Relaxed surfaces of KMgPO4 (P21)

Miller indices refer to the conventional cell with roughly a = 9.0 Å, b = 5.3 Å, c = 8.6 Å, beta = 90.1°. A slab's termination, or an adsorbate's site, needn't be the most stable one. Unless it was free, the lattice is the bulk crystal's, which may come from another functional.

A (001) slab (8 K, 8 Mg, 32 O and 8 P atoms), relaxed in r2SCAN:
56
Lattice="5.2712 0 0 0 8.9723 0 0 0 32.7273" pbc="T T F"
O 0.915 0.349 7.999
K 2.635 2.599 8.156
O 3.903 0.222 9.207
P 0.06 0.79 9.21
O 5.196 2.331 9.224
Mg 2.211 8.288 9.15
O 2.242 6.408 9.398
O 2.075 4.057 10.303
O 4.291 5.238 10.282
O 0.895 0.278 10.418
P 2.779 5.433 10.447
Mg 0.168 3.728 10.553
O 2.475 6.002 11.852
K 0.023 7.259 11.957
K 2.557 1.729 12.17
O 5.12 3.075 12.359
Mg 2.665 5.35 13.65
O 3.797 8.572 13.647
P 0.018 3.566 13.809
O 4.505 4.878 14.039
O 1.381 0.164 14.056
O 1.518 3.837 14.09
P 2.587 8.354 14.572
O 4.762 2.498 14.779
O 2.224 6.874 14.76
Mg 4.982 0.578 14.997
O 3.107 8.933 15.931
K 5.138 6.307 16.339
K 2.503 2.709 16.388
O 0.471 0.084 16.796
Mg 2.347 8.438 17.73
O 2.126 6.519 17.949
O 4.86 2.142 17.967
P 5.223 0.663 18.155
O 4.153 5.179 18.637
O 1.87 4.138 18.689
O 4.017 8.852 18.671
P 2.654 5.45 18.919
O 1.162 0.445 19.081
Mg 0.029 3.667 19.078
O 2.484 5.942 20.369
K 5.193 7.287 20.557
K 2.659 1.757 20.77
O 5.111 3.015 20.875
Mg 2.803 5.288 22.175
P 0.144 3.583 22.28
O 3.53 8.738 22.309
O 1.656 3.778 22.445
O 4.711 4.959 22.424
O 4.878 2.608 23.329
O 2.56 6.685 23.503
P 2.696 8.226 23.518
O 1.267 8.794 23.521
Mg 4.847 0.728 23.577
K 0 6.418 24.571
O 3.55 8.667 24.728

A (001) slab (8 K, 8 Mg, 32 O and 8 P atoms), relaxed in r2SCAN:
56
Lattice="5.2712 0 0 0 8.9723 0 0 0 32.506" pbc="T T F"
K 2.881 1.795 7.943
O 4.046 4.126 8.466
O 3.954 8.445 9.06
O 1.654 0.317 9.627
Mg 2.647 5.11 9.57
P 4.826 3.712 9.746
O 1.059 4.016 9.687
O 4.611 2.216 10.004
O 2.16 6.877 10.043
P 2.752 8.288 9.998
Mg 5.158 0.411 10.433
O 4.09 4.511 10.857
O 3.362 8.646 11.404
K 2.608 2.596 12.061
K 5.24 6.403 12.143
O 0.712 0.163 12.278
Mg 2.567 8.399 13.229
O 5.068 2.165 13.531
O 2.316 6.499 13.55
P 0.181 0.684 13.654
O 4.257 8.831 14.133
O 2.036 4.122 14.32
O 4.317 5.196 14.363
O 1.398 0.453 14.57
P 2.805 5.442 14.556
Mg 0.184 3.665 14.707
O 2.553 5.951 15.988
K 0.184 7.336 16.116
K 2.82 1.665 16.39
O 5.189 3.051 16.518
Mg 2.819 5.337 17.799
O 4.033 8.549 17.936
P 0.169 3.56 17.95
O 1.681 3.805 18.143
O 4.671 4.879 18.186
O 1.621 0.17 18.373
P 2.817 8.318 18.852
O 4.951 2.503 18.956
O 2.433 6.837 18.975
Mg 5.202 0.602 19.277
O 3.347 8.838 20.228
K 2.604 2.599 20.363
K 5.244 6.405 20.445
O 0.726 0.355 21.102
O 1.455 4.49 21.649
Mg 2.522 8.59 22.073
P 0.117 0.714 22.508
O 4.796 2.125 22.463
O 1.975 6.786 22.502
O 3.695 4.986 22.819
P 2.19 5.29 22.76
Mg 0.011 3.891 22.936
O 4.29 8.685 22.879
O 1.318 0.557 23.446
O 1.411 4.876 24.04
K 0.246 7.206 24.563

A (10-1) slab (8 K, 8 Mg, 32 O and 8 P atoms), relaxed in r2SCAN with the first 18 atoms held:
56
Lattice="5.2712 0 0 0 12.4115 0 0 0 27.1021" pbc="T T F"
O 1.523 1.346 11.48
O 4.113 7.705 11.96
O 4.51 2.116 12.19
Mg 2.681 2.758 12.151
P 0.011 8.662 12.19
K 0.105 5.322 12.281
K 2.534 11.359 12.293
O 1.239 7.897 12.716
O 4.847 9.81 13.112
O 2.212 3.141 13.99
O 3.874 5.054 14.386
K 5.169 1.592 14.809
K 2.74 7.629 14.821
P 2.646 4.289 14.912
O 1.874 10.835 14.912
Mg 0.045 10.193 14.951
O 1.477 5.246 15.142
O 4.158 11.605 15.623
O 2.215 8.968 8.038
O 3.87 10.959 8.206
K 5.136 7.786 8.349
O 1.991 4.488 8.461
K 2.795 0.993 8.639
P 2.653 10.2 8.786
O 1.519 11.218 9.037
Mg 0.43 3.81 9.412
O 5.136 2.025 9.726
O 4.207 4.981 9.667
P 2.674 5.077 9.714
Mg 5.061 10.784 9.821
O 2.203 6.494 9.978
O 3.233 9.758 10.202
O 0.56 9.225 10.844
O 2.092 4.146 10.86
Mg 2.425 8.14 11.016
O 4.754 12.322 11.021
P 0.029 1.328 11.109
P 2.665 11.623 15.993
O 2.118 0.629 16.081
Mg 5.06 4.811 16.086
O 4.727 8.805 16.242
O 3.195 3.726 16.258
O 0.598 3.193 16.9
O 4.839 6.457 17.124
Mg 2.425 2.167 17.281
P 0.039 7.874 17.388
O 1.572 7.97 17.435
O 2.5 10.926 17.376
Mg 3.066 9.141 17.69
O 4.155 1.733 18.066
P 0.017 2.751 18.316
K 0.16 11.958 18.463
O 4.627 8.463 18.641
K 2.5 5.165 18.753
O 1.234 1.992 18.896
O 4.85 3.983 19.064
